Relaxed structures: I4/mmm ZrH2(112) on R-3c GaF3(01-12)

3 cells of ZrH2(112) on 2 of GaF3(01-12), with [1-10] along [2-1-10]; the film is strained by +4.2% and −2.7% in the plane and +0.1% along its normal. The learned potential PET-MAD placed the film on the substrate, for up to three pairs of terminations. DFT then relaxed up to 6 Å on each side of the interface, with the rest of the substrate held and the rest of the film rigid, and the same atoms of each slab alone.

The interface (72 F, 24 Ga, 42 H and 21 Zr atoms), relaxed in r2SCAN+rVV10:
159
Lattice="4.8291 0 0 0 10.4101 0 0 0 46.08" pbc="T T F"
F 1.796 4.509 6.933
F 1.796 9.714 6.933
F 4.035 0.238 8.209
F 3.488 2.786 8.151
F 4.035 5.444 8.209
F 3.488 7.991 8.151
Ga 2.459 4.38 8.542
Ga 2.459 9.585 8.542
Ga 4.826 1.753 8.881
Ga 4.826 6.958 8.881
F 1.561 0.807 9.147
F 1.561 6.013 9.147
F 0.973 3.287 9.157
F 0.973 8.492 9.157
F 3.027 4.224 10.406
F 3.027 9.429 10.406
F 4.108 1.61 10.566
F 4.108 6.815 10.566
F 1.517 2.462 11.772
F 0.891 5.069 11.766
F 1.517 7.667 11.772
F 0.891 10.274 11.766
Ga 2.425 4.059 12.212
Ga 2.425 9.264 12.212
Ga 0.007 1.45 12.289
Ga 0.007 6.655 12.289
F 3.293 0.453 12.729
F 3.95 3.056 12.729
F 3.293 5.658 12.729
F 3.95 8.261 12.729
F 0.657 1.268 14.014
F 1.757 3.871 14.014
F 0.657 6.473 14.014
F 1.757 9.076 14.014
F 3.293 2.083 15.299
F 3.95 4.686 15.299
F 3.293 7.288 15.299
F 3.95 9.891 15.299
Ga 0 1.087 15.78
Ga 2.415 3.69 15.78
Ga 0 6.292 15.78
Ga 2.415 8.895 15.78
F 1.536 0.091 16.261
F 0.879 2.693 16.261
F 1.536 5.296 16.261
F 0.879 7.898 16.261
F 4.172 0.906 17.546
F 3.072 3.508 17.546
F 4.172 6.111 17.546
F 3.072 8.713 17.546
F 1.536 1.721 18.831
F 0.879 4.324 18.831
F 1.536 6.926 18.831
F 0.879 9.529 18.831
Ga 0 0.725 19.312
Ga 2.415 3.327 19.312
Ga 0 5.93 19.312
Ga 2.415 8.532 19.312
F 3.95 2.331 19.792
F 3.293 4.934 19.792
F 3.95 7.536 19.792
F 3.293 10.139 19.792
F 0.657 0.543 21.077
F 1.757 3.146 21.077
F 0.657 5.749 21.077
F 1.757 8.351 21.077
F 3.293 1.359 22.362
F 3.95 3.961 22.362
F 3.293 6.564 22.362
F 3.95 9.166 22.362
Ga 4.828 0.367 22.792
Ga 4.826 5.565 22.835
Ga 2.423 2.963 22.863
Ga 2.42 8.167 22.862
F 0.88 1.965 23.286
F 1.537 4.576 23.276
F 0.876 7.166 23.306
F 1.51 9.762 23.286
F 4.137 0.157 24.522
F 3.135 2.807 24.621
F 4.209 5.43 24.651
F 2.957 8.053 24.689
F 1.785 0.779 25.496
F 1.004 3.475 25.593
F 1.694 6.003 25.707
F 0.641 8.685 25.82
Ga 0.196 0.044 26.131
Ga 0.247 5.02 26.268
Ga 2.456 2.344 26.384
Ga 2.192 7.717 26.458
F 4.42 1.73 26.601
F 3.474 4.324 27.007
F 3.479 9.908 27.136
F 4.54 6.564 27.337
F 1.075 10.404 27.817
F 1.016 4.277 27.882
Zr 2.801 0.37 28.972
Zr 2.755 3.703 28.987
Zr 3.223 7.215 29.042
H 4.051 2.06 29.118
H 1.646 2.023 29.207
H 1.955 5.67 29.248
H 1.971 8.846 29.243
H 4.178 9.031 29.189
H 4.059 5.371 29.302
H 1.706 0.337 30.722
H 4.148 0.302 30.685
H 1.681 3.77 30.735
H 4.138 3.793 30.711
Zr 0.603 8.967 30.734
Zr 0.436 2.045 30.796
Zr 0.613 5.539 30.763
H 1.852 7.266 30.751
H 4.3 7.264 30.803
H 1.77 2.117 32.429
H 1.827 5.61 32.447
H 4.176 5.579 32.436
H 1.823 9.049 32.439
H 4.183 9.074 32.427
Zr 2.966 0.37 32.459
H 4.111 2.122 32.481
Zr 2.962 3.854 32.468
Zr 3.031 7.326 32.456
H 1.763 0.497 34.111
H 4.221 0.498 34.11
Zr 0.577 2.232 34.11
H 1.763 3.967 34.111
H 4.221 3.968 34.11
Zr 0.577 5.702 34.11
H 1.763 7.437 34.111
H 4.221 7.438 34.11
Zr 0.577 9.172 34.11
Zr 2.995 0.615 35.745
Zr 2.995 4.085 35.745
Zr 2.995 7.556 35.745
H 1.794 2.351 35.762
H 4.195 2.351 35.763
H 1.794 5.821 35.762
H 4.195 5.821 35.763
H 1.794 9.291 35.762
H 4.195 9.291 35.763
H 1.714 0.705 37.361
H 4.289 0.704 37.355
H 1.714 4.175 37.361
H 4.289 4.174 37.355
H 1.714 7.645 37.361
H 4.289 7.644 37.355
Zr 0.586 2.435 37.503
Zr 0.586 5.905 37.503
Zr 0.586 9.376 37.503
Zr 3.004 0.745 38.794
Zr 3.004 4.215 38.794
Zr 3.004 7.685 38.794
H 1.869 2.476 39.161
H 4.141 2.472 39.169
H 1.869 5.946 39.161
H 4.141 5.942 39.169
H 1.869 9.416 39.161
H 4.141 9.412 39.169

The strained slab of I4/mmm ZrH2(112) alone (42 H and 21 Zr atoms), relaxed in r2SCAN+rVV10:
63
Lattice="4.8291 0 0 0 10.4101 0 0 0 24" pbc="T T F"
H 1.886 1.993 6.987
H 4.146 1.993 6.983
H 1.886 5.463 6.987
H 4.146 5.463 6.983
H 1.886 8.933 6.987
H 4.146 8.933 6.983
Zr 3.016 0.253 7.306
Zr 3.016 3.723 7.306
Zr 3.016 7.194 7.306
Zr 0.599 2.039 8.607
Zr 0.599 5.509 8.607
Zr 0.599 8.979 8.607
H 1.722 0.306 8.76
H 4.307 0.306 8.762
H 1.722 3.776 8.76
H 4.307 3.776 8.762
H 1.722 7.246 8.76
H 4.307 7.246 8.762
H 1.806 2.116 10.346
H 4.219 2.116 10.345
H 1.806 5.586 10.346
H 4.219 5.586 10.345
H 1.806 9.056 10.346
H 4.219 9.056 10.345
Zr 3.012 0.387 10.366
Zr 3.012 3.857 10.366
Zr 3.012 7.327 10.366
H 1.781 0.461 12.007
H 4.239 0.461 12.006
Zr 0.596 2.196 12.006
H 1.781 3.931 12.007
H 4.239 3.931 12.006
Zr 0.596 5.665 12.006
H 1.781 7.401 12.007
H 4.239 7.401 12.006
Zr 0.596 9.136 12.006
Zr 3.013 0.579 13.641
Zr 3.013 4.049 13.641
Zr 3.013 7.519 13.641
H 1.812 2.314 13.658
H 4.213 2.314 13.659
H 1.812 5.784 13.658
H 4.213 5.784 13.659
H 1.812 9.254 13.658
H 4.213 9.254 13.659
H 1.732 0.668 15.258
H 4.308 0.667 15.251
H 1.732 4.138 15.258
H 4.308 4.137 15.251
H 1.732 7.608 15.258
H 4.308 7.607 15.251
Zr 0.604 2.398 15.399
Zr 0.604 5.869 15.399
Zr 0.604 9.339 15.399
Zr 3.023 0.708 16.69
Zr 3.023 4.178 16.69
Zr 3.023 7.648 16.69
H 1.888 2.439 17.057
H 4.159 2.435 17.065
H 1.888 5.909 17.057
H 4.159 5.905 17.065
H 1.888 9.379 17.057
H 4.159 9.375 17.065
